Crystal record: CdInPTe (R3m)

CdInPTe was modelled from CdInPS (R3m; itself a constructed crystal) by replacing S by Te.

How was it computed?
r2SCAN: meta-GGA DFT (VASP), gave the structure
G0W0@r2SCAN: many-body GW (VASP), at the r2SCAN geometry

Computing times, on virtual CPUs of a shared Intel Xeon server
Method | k-points | One run
r2SCAN (VASP) | 8×8×8 | not given
r2SCAN+D3(BJ) (GPAW) | 8×8×8 | 7.5 min on 2 CPUs
LMBJ (VASP) | 8×8×8 | not given
HSE06 (VASP) | 4×4×4 | not given
PBE0 (PySCF) | 4×4×4 | not given
G0W0@r2SCAN (VASP) | 4×4×4 | not given
evGW0@r2SCAN (VASP) | 3×3×3 | not given
One run is the wall time to compute the 4-atom cell from scratch, at fixed geometry with those k-points, plus any analysis of its bands, orbitals and charges, which differs between methods. Semilocal runs correct the energies, forces and stresses of HSE06 (VASP) for a coarse k-mesh, and a single run's time leaves them out.

The G0W0@r2SCAN gap is rough, as its basis and k-mesh aren't fully converged. Spin-orbit coupling is left out of the properties listed below, though the crystal holds Te. The formation energy's elemental references include orthorhombic P. The thermal expansion is from quasi-harmonic theory to first order, for the perfect crystal. Against 74 measured crystals, r2SCAN's mean coefficient was typically 10% off, and one time in ten 30% or more. PBEsol's was no worse, at 9% and 21%. The phonons were computed in supercells, with k-meshes of their own. The learned potential's expansion is only a rough guide: typically 10% off PBEsol's, and at times a third or more.

Where are the atoms?
The crystal is trigonal (R3m). Its primitive cell in extended XYZ format, in Å:
4
Lattice="4.3445 0 0 -2.1722 -3.7624 0 0 2.5083 -7.3454" pbc="T T T"
P 0 0 -2.729
Te 2.172 1.254 -6.294
Cd 0 0 -0.192
In 0 -2.508 -3.441

What does the calculation predict?
Property | Method and value
Band gap (eV) | r2SCAN gives 0.19, G0W0@r2SCAN gives 0.53
Formation energy (eV/atom) | r2SCAN gives −0.395
Volume per atom (Å³) | r2SCAN gives 30.02
Mean linear thermal expansion coefficient at 300 K (10⁻⁶/K) | r2SCAN gives 5.80

The r2SCAN gap is so narrow that the bands may be crossed or inverted. The self-consistent evGW0@r2SCAN in the program VASP gives a band gap of 0.58 eV. PBE0 typically makes a semiconductor's gap 0.5 eV too wide. The hybrid PBE0 in the program PySCF disagrees on the band gap, giving 0.98 eV. LDA in the program Quantum ESPRESSO disagrees on the formation energy, giving −0.220 eV/atom.

What is known of its stability?
At 0 K, r2SCAN finds no imaginary vibration at the zone centre.